Relaxed surfaces of Ti4InN3 (P63/mmc)

Miller indices refer to the conventional cell with roughly a = 3.0 Å, c = 23.8 Å. A slab's termination, or an adsorbate's site, needn't be the most stable one. Unless it was free, the lattice is the bulk crystal's, which may come from another functional.

A (10-10) slab (8 In, 24 N and 32 Ti atoms), relaxed in r2SCAN with the first 40 atoms held:
64
Lattice="3.0204 0 0 0 23.9082 0 0 0 29.5225" pbc="T T F"
Ti 1.51 1.25 11.71
Ti 1.51 10.704 11.71
N 1.51 14.406 11.71
N 1.51 21.456 11.71
N 0 2.452 12.581
N 0 9.502 12.581
Ti 0 13.204 12.581
In 0 17.931 12.581
Ti 0 22.658 12.581
N 1.51 0 13.453
Ti 1.51 3.568 13.453
Ti 1.51 8.386 13.453
N 1.51 11.954 13.453
Ti 1.51 15.522 13.453
Ti 1.51 20.34 13.453
Ti 0 1.25 14.325
In 0 5.977 14.325
Ti 0 10.704 14.325
N 0 14.406 14.325
N 0 21.456 14.325
N 1.51 2.452 15.197
N 1.51 9.502 15.197
Ti 1.51 13.204 15.197
In 1.51 17.931 15.197
Ti 1.51 22.658 15.197
N 0 0 16.069
Ti 0 3.568 16.069
Ti 0 8.386 16.069
N 0 11.954 16.069
Ti 0 15.522 16.069
Ti 0 20.34 16.069
Ti 1.51 1.25 16.941
In 1.51 5.977 16.941
Ti 1.51 10.704 16.941
N 1.51 14.406 16.941
N 1.51 21.456 16.941
N 0 2.452 17.813
N 0 9.502 17.813
Ti 0 13.204 17.813
Ti 0 22.658 17.813
In 0 17.931 7.202
Ti 1.51 15.455 8.378
Ti 1.51 20.407 8.378
N 0 14.31 9.046
N 0 21.552 9.046
In 1.51 17.931 9.889
Ti 1.51 13.187 10.096
Ti 1.51 22.675 10.096
N 0 0.081 10.805
N 0 11.873 10.805
Ti 0 15.534 10.817
Ti 0 20.329 10.817
Ti 1.51 3.58 18.706
Ti 1.51 8.374 18.706
N 1.51 12.035 18.717
N 1.51 23.827 18.717
Ti 0 1.233 19.427
Ti 0 10.721 19.427
In 0 5.977 19.633
N 1.51 2.356 20.476
N 1.51 9.598 20.476
Ti 0 3.501 21.144
Ti 0 8.453 21.144
In 1.51 5.977 22.321

A (10-11) slab (8 In, 24 N and 32 Ti atoms), relaxed in r2SCAN with the first 38 atoms held:
64
Lattice="3.0204 0 0 1.5102 24.0509 0 0 0 29.6059" pbc="T T F"
N 3.02 11.314 11.638
Ti 1.51 22.05 11.936
Ti 3.02 14.861 12.026
N 3.02 1.679 12.338
Ti 1.51 9.977 12.369
Ti 3.02 19.65 12.55
N 1.51 13.657 12.772
N 3.02 23.197 12.938
N 3.02 8.687 13.105
Ti 1.51 2.694 13.327
Ti 3.02 12.367 13.508
N 1.51 20.665 13.539
Ti 3.02 0.294 13.941
Ti 1.51 7.483 13.851
In 3.02 17.066 14.022
N 1.51 11.03 14.239
In 3.02 4.993 14.455
Ti 3.02 21.765 14.536
Ti 1.51 14.577 14.627
N 1.51 1.394 14.939
Ti 3.02 9.693 14.969
Ti 1.51 19.366 15.151
N 3.02 13.372 15.372
N 1.51 22.913 15.539
N 1.51 8.403 15.705
Ti 3.02 2.409 15.927
Ti 1.51 12.082 16.108
N 3.02 20.381 16.139
Ti 1.51 0.01 16.541
Ti 3.02 7.198 16.451
In 1.51 16.782 16.622
N 3.02 10.745 16.839
In 1.51 4.709 17.055
Ti 1.51 21.481 17.136
Ti 3.02 14.292 17.227
N 3.02 1.11 17.539
Ti 1.51 9.408 17.57
N 1.51 13.088 17.972
Ti 3.02 20.374 7.587
N 1.51 21.41 8.327
In 3.02 17.496 8.491
Ti 3.02 22.356 9.507
Ti 1.51 15.063 9.562
Ti 1.51 19.92 9.888
N 3.02 13.866 10.117
N 1.51 23.542 10.383
N 3.02 20.944 10.949
Ti 1.51 12.652 11.035
In 1.51 17.374 11.302
Ti 1.51 0.471 11.47
N 3.02 22.544 18.156
N 3.02 8.119 18.291
Ti 1.51 2.132 18.547
Ti 3.02 11.711 18.567
Ti 1.51 23.772 19.011
Ti 1.51 6.895 19.061
N 1.51 10.505 19.421
In 3.02 4.413 19.73
Ti 3.02 9.14 20.032
N 1.51 0.722 20.175
Ti 3.02 1.788 20.964
N 1.51 7.922 20.957
Ti 3.02 6.711 21.497
In 1.51 4.123 22.401

A (0001) slab (4 In, 12 N and 16 Ti atoms), relaxed in r2SCAN:
32
Lattice="3.0204 0 0 0 5.2315 0 0 0 38.6082" pbc="T T F"
In 1.51 0.107 7.382
Ti 1.51 2.677 9.746
Ti 0 0.048 9.796
N 0 1.81 10.864
N 1.51 4.397 10.91
Ti 1.51 0.922 12.082
Ti 0 3.529 12.085
N 0 0.05 13.336
N 1.51 2.665 13.335
Ti 0 1.792 14.577
Ti 1.51 4.41 14.579
N 1.51 0.922 15.782
N 0 3.539 15.782
Ti 0 0.052 16.895
Ti 1.51 2.667 16.894
In 0 1.795 19.304
In 1.51 4.41 19.304
Ti 0 0.052 21.715
Ti 1.51 2.667 21.713
N 1.51 0.923 22.826
N 0 3.538 22.826
Ti 0 1.794 24.029
Ti 1.51 4.408 24.031
N 0 0.05 25.273
N 1.51 2.665 25.273
Ti 1.51 0.914 26.523
Ti 0 3.538 26.526
N 0 1.781 27.699
N 1.51 4.425 27.744
Ti 1.51 2.663 28.812
Ti 0 0.061 28.863
In 0 2.723 31.227

A (10-12) slab (10 In, 30 N and 40 Ti atoms), relaxed in r2SCAN with the first 52 atoms held:
80
Lattice="3.0204 0 0 0 24.4739 0 0 0 31.5571" pbc="T T F"
N 0 7.792 11.847
Ti 0 23.831 11.787
N 1.51 12.768 12.044
Ti 1.51 21.203 12.104
Ti 1.51 6.515 12.461
Ti 0 18.752 12.461
Ti 0 11.408 12.639
In 0 3.975 12.797
N 1.51 0.345 12.896
N 1.51 10 13.223
N 0 22.237 13.223
In 0 16.026 13.649
N 1.51 19.656 13.551
Ti 0 8.593 13.808
Ti 0 1.249 13.986
Ti 1.51 13.486 13.986
Ti 1.51 23.272 14.342
N 1.51 7.232 14.403
N 0 12.209 14.599
Ti 0 20.644 14.66
Ti 0 5.956 15.016
Ti 1.51 18.192 15.016
Ti 1.51 10.848 15.194
In 1.51 3.416 15.353
N 0 24.26 15.451
N 0 9.441 15.779
N 1.51 21.678 15.779
N 0 19.097 16.106
In 1.51 15.467 16.204
Ti 1.51 8.034 16.363
Ti 1.51 0.69 16.541
Ti 0 12.927 16.541
Ti 0 22.713 16.897
N 0 6.673 16.958
N 1.51 11.65 17.154
Ti 1.51 20.085 17.215
Ti 1.51 5.396 17.571
Ti 0 17.633 17.571
Ti 0 10.289 17.749
In 0 2.857 17.908
N 1.51 23.701 18.006
N 1.51 8.882 18.334
N 0 21.119 18.334
N 1.51 18.538 18.661
In 0 14.907 18.76
Ti 0 7.475 18.918
Ti 0 0.131 19.097
Ti 1.51 12.368 19.097
N 1.51 6.114 19.513
Ti 1.51 22.154 19.453
N 0 11.091 19.71
Ti 0 19.526 19.77
Ti 0 19.991 7.601
In 0 17.027 8.2
N 1.51 20.946 8.445
Ti 1.51 14.491 9.005
N 0 13.231 9.43
Ti 0 21.776 9.715
Ti 1.51 19.303 9.839
Ti 1.51 11.929 10.216
N 0 10.51 10.681
N 1.51 22.897 10.673
In 1.51 16.629 10.977
N 0 20.214 11.003
Ti 1.51 9.216 11.402
Ti 0 14.071 11.41
Ti 0 4.812 20.147
Ti 1.51 9.666 20.155
In 1.51 2.253 20.58
N 0 23.143 20.554
N 0 8.372 20.876
N 1.51 20.46 20.884
Ti 1.51 6.953 21.341
Ti 1.51 24.053 21.718
Ti 0 21.58 21.842
N 0 5.652 22.127
Ti 1.51 4.391 22.552
N 1.51 22.41 23.112
In 0 1.856 23.357
Ti 0 23.366 23.956

A (20-21) slab (16 In, 48 N and 64 Ti atoms), relaxed in r2SCAN with the first 79 atoms held:
128
Lattice="3.0204 0 0 1.5102 47.8879 0 0 0 29.718" pbc="T T F"
In 1.51 17.666 11.571
Ti 3.02 34.37 11.612
Ti 3.02 3.277 11.658
Ti 1.51 22.387 11.83
N 3.02 38.066 11.814
N 1.51 26.083 12.032
N 3.02 11.651 12.116
N 3.02 45.106 12.199
Ti 3.02 15.213 12.31
Ti 1.51 0.914 12.402
N 1.51 33.122 12.417
Ti 3.02 20.024 12.574
Ti 1.51 36.818 12.619
In 1.51 5.635 12.66
N 3.02 23.587 12.769
Ti 1.51 10.355 12.918
In 1.51 41.539 12.877
Ti 3.02 27.15 12.963
N 1.51 14.051 13.12
Ti 1.51 46.259 13.136
Ti 3.02 31.96 13.227
N 3.02 2.067 13.338
N 3.02 35.523 13.422
N 1.51 21.091 13.505
Ti 3.02 39.086 13.616
N 3.02 9.107 13.723
Ti 1.51 24.787 13.707
Ti 3.02 12.803 13.925
Ti 3.02 43.896 13.88
In 1.51 29.507 13.966
N 3.02 47.459 14.074
In 3.02 17.523 14.183
Ti 1.51 34.228 14.224
Ti 1.51 3.134 14.269
Ti 3.02 22.244 14.442
N 1.51 37.924 14.426
Ti 1.51 7.945 14.533
N 3.02 25.94 14.644
N 1.51 11.508 14.727
N 1.51 44.963 14.811
Ti 1.51 15.071 14.922
Ti 3.02 0.772 15.013
N 3.02 32.98 15.029
Ti 1.51 19.881 15.185
Ti 3.02 36.676 15.231
In 3.02 5.492 15.272
N 1.51 23.444 15.38
Ti 3.02 10.212 15.53
In 3.02 41.396 15.489
Ti 1.51 27.007 15.575
N 3.02 13.908 15.732
Ti 3.02 46.116 15.747
Ti 1.51 31.817 15.838
N 1.51 1.924 15.95
N 1.51 35.38 16.033
N 3.02 20.948 16.117
Ti 1.51 38.943 16.228
N 1.51 8.964 16.335
Ti 3.02 24.644 16.319
Ti 1.51 12.66 16.537
Ti 1.51 43.753 16.491
In 3.02 29.364 16.577
N 1.51 47.316 16.686
In 1.51 17.381 16.795
Ti 3.02 34.085 16.836
Ti 3.02 2.991 16.881
N 3.02 37.781 17.038
Ti 3.02 7.802 17.144
Ti 1.51 22.101 17.053
N 3.02 11.365 17.339
N 1.51 25.797 17.256
N 3.02 44.821 17.423
Ti 3.02 14.928 17.534
Ti 1.51 0.629 17.625
N 1.51 32.837 17.641
Ti 1.51 36.533 17.843
In 1.51 5.349 17.883
N 3.02 23.301 17.992
Ti 1.51 10.069 18.142
In 1.51 41.827 7.506
Ti 3.02 20.458 7.599
N 1.51 21.536 8.274
Ti 3.02 39.291 8.542
In 3.02 17.653 8.712
Ti 3.02 44.23 8.819
N 1.51 38.113 9.149
Ti 3.02 22.551 9.392
N 1.51 45.335 9.546
Ti 1.51 15.294 9.858
Ti 1.51 20.131 9.917
Ti 3.02 36.935 10.136
N 1.51 23.788 10.199
In 3.02 41.677 10.189
N 3.02 14.119 10.464
Ti 3.02 46.39 10.657
N 1.51 35.586 10.774
N 3.02 21.225 10.91
N 1.51 2.389 11.007
Ti 1.51 39.238 10.983
Ti 3.02 24.828 11.23
Ti 1.51 44.01 11.25
Ti 1.51 12.953 11.44
N 1.51 47.565 11.523
Ti 3.02 26.89 18.205
Ti 1.51 46.048 18.204
N 1.51 13.823 18.373
Ti 3.02 31.666 18.472
N 3.02 1.809 18.567
N 3.02 35.318 18.681
Ti 1.51 24.528 18.807
N 3.02 8.823 18.929
Ti 3.02 12.454 19
In 1.51 29.228 19.266
Ti 1.51 33.969 19.318
N 3.02 47.107 19.293
Ti 1.51 2.793 19.543
Ti 1.51 7.651 19.809
N 1.51 11.303 19.905
N 3.02 25.584 19.918
Ti 3.02 0.361 20
N 3.02 32.793 20.306
Ti 3.02 9.996 20.58
Ti 1.51 26.687 20.648
In 3.02 5.11 20.768
Ti 1.51 31.615 20.913
N 1.51 8.878 21.594
In 3.02 29.088 21.953
Ti 3.02 7.744 22.158

A (20-23) slab (16 In, 48 N and 64 Ti atoms), relaxed in r2SCAN with the first 70 atoms held:
128
Lattice="3.0204 0 0 1.5102 48.456 0 0 0 28.7216" pbc="T T F"
Ti 3.02 24.261 11.572
Ti 3.02 14.47 11.732
Ti 1.51 9.575 11.812
Ti 3.02 36.34 11.787
N 3.02 47.185 11.8
Ti 1.51 31.444 11.867
Ti 1.51 21.653 12.027
In 3.02 28.926 12.337
N 1.51 44.625 12.263
Ti 1.51 2.25 12.378
N 1.51 13.227 12.412
N 1.51 34.965 12.445
N 3.02 8.247 12.478
Ti 3.02 19.224 12.512
N 1.51 25.306 12.627
In 3.02 41.005 12.553
Ti 1.51 48.277 12.862
Ti 1.51 38.486 13.023
Ti 3.02 11.9 13.078
N 3.02 22.745 13.09
Ti 3.02 33.591 13.103
Ti 1.51 7.004 13.158
Ti 3.02 45.67 13.318
In 3.02 4.486 13.628
N 1.51 20.185 13.554
N 1.51 10.526 13.736
Ti 3.02 26.267 13.668
N 3.02 37.244 13.702
In 3.02 16.565 13.843
N 1.51 32.263 13.769
Ti 1.51 43.24 13.803
N 1.51 0.866 13.918
Ti 1.51 23.837 14.153
Ti 1.51 14.047 14.313
Ti 3.02 9.151 14.394
Ti 3.02 31.021 14.448
Ti 1.51 35.916 14.368
N 1.51 46.762 14.381
Ti 3.02 21.23 14.609
N 3.02 44.201 14.844
In 1.51 28.502 14.919
Ti 3.02 1.827 14.959
N 3.02 12.804 14.993
N 3.02 34.542 15.026
N 1.51 7.824 15.059
Ti 1.51 18.801 15.094
In 1.51 40.581 15.134
N 3.02 24.883 15.208
Ti 3.02 47.854 15.444
Ti 3.02 38.063 15.604
Ti 3.02 6.581 15.739
Ti 1.51 11.476 15.659
N 1.51 22.322 15.671
Ti 1.51 33.167 15.684
Ti 1.51 45.246 15.899
N 3.02 19.761 16.135
In 1.51 4.063 16.209
Ti 1.51 25.843 16.249
N 3.02 10.102 16.317
N 3.02 31.84 16.35
N 1.51 36.82 16.284
In 1.51 16.141 16.424
Ti 3.02 42.817 16.384
N 3.02 0.443 16.499
Ti 3.02 23.414 16.734
Ti 3.02 13.623 16.895
Ti 3.02 35.493 16.949
Ti 1.51 8.727 16.975
Ti 1.51 30.597 17.029
N 3.02 46.338 16.962
In 3.02 41.865 7.245
Ti 3.02 20.178 7.599
Ti 1.51 39.233 8.01
In 3.02 17.262 8.349
N 1.51 21.179 8.384
N 3.02 37.995 8.485
Ti 1.51 44.117 8.807
Ti 1.51 14.778 9.291
Ti 1.51 36.729 9.345
Ti 3.02 22.068 9.607
N 3.02 45.136 9.646
N 3.02 13.551 9.782
Ti 1.51 19.611 9.87
N 3.02 35.335 9.883
In 1.51 41.434 9.898
N 3.02 25.851 10.328
Ti 3.02 38.925 10.43
Ti 1.51 12.281 10.624
N 1.51 23.131 10.581
Ti 1.51 34.079 10.664
Ti 1.51 46.082 10.864
N 3.02 20.597 10.981
N 3.02 10.868 11.114
In 1.51 17.01 11.148
Ti 1.51 26.643 11.088
N 1.51 37.663 11.136
N 3.02 32.648 11.156
Ti 3.02 43.642 11.203
N 3.02 1.45 11.632
Ti 1.51 20.884 17.046
N 1.51 43.708 17.441
Ti 1.51 1.397 17.547
N 3.02 7.4 17.629
N 1.51 12.423 17.609
In 3.02 28.031 17.592
N 1.51 34.2 17.648
N 1.51 24.486 17.807
Ti 1.51 47.468 18.032
Ti 3.02 10.991 18.095
Ti 3.02 32.79 18.136
N 3.02 21.834 18.235
Ti 1.51 6.134 18.342
Ti 3.02 44.901 18.328
In 3.02 3.584 18.888
N 1.51 9.736 18.875
Ti 3.02 25.364 18.892
N 1.51 31.517 18.98
N 1.51 0.057 19.112
Ti 1.51 22.889 19.067
Ti 3.02 8.343 19.412
Ti 3.02 30.289 19.463
N 1.51 45.85 19.518
Ti 3.02 0.929 20.198
N 1.51 7.088 20.273
In 1.51 27.745 20.283
Ti 3.02 46.9 20.355
Ti 3.02 5.856 20.76
In 1.51 3.314 21.581
